Relaxed crystal structures

RaZrF6 (Fm-3m), relaxed in r2SCAN:
{"group": "Fm-3m", "cell": {"a": 9.399}, "sites": [["Ra", "4a", 0, 0, 0], ["Zr", "4b", 0.5, 0.5, 0.5], ["F", "24e", 0.2854, 0, 0]]}

RaGeF6 (F-43m), relaxed in r2SCAN:
{"group": "F-43m", "cell": {"a": 8.27}, "sites": [["Ra", "4c", 0.25, 0.25, 0.25], ["Ge", "4a", 0, 0, 0], ["F", "24f", 0.2179, 0, 0]]}

NaAtF6 (R-3), relaxed in r2SCAN:
{"group": "R-3", "cell": {"a": 5.406, "c": 15.599}, "sites": [["Na", "3a", 0, 0, 0], ["At", "3b", 0, 0, 0.5], ["F", "18f", 0.0203, 0.3187, 0.5769]]}

NaSbF6 (Ia-3), relaxed in r2SCAN:
{"group": "Ia-3", "cell": {"a": 9.545}, "sites": [["Na", "8b", 0.25, 0.25, 0.25], ["Sb", "8a", 0, 0, 0], ["F", "48e", 0.1453, 0.9357, 0.119]]}
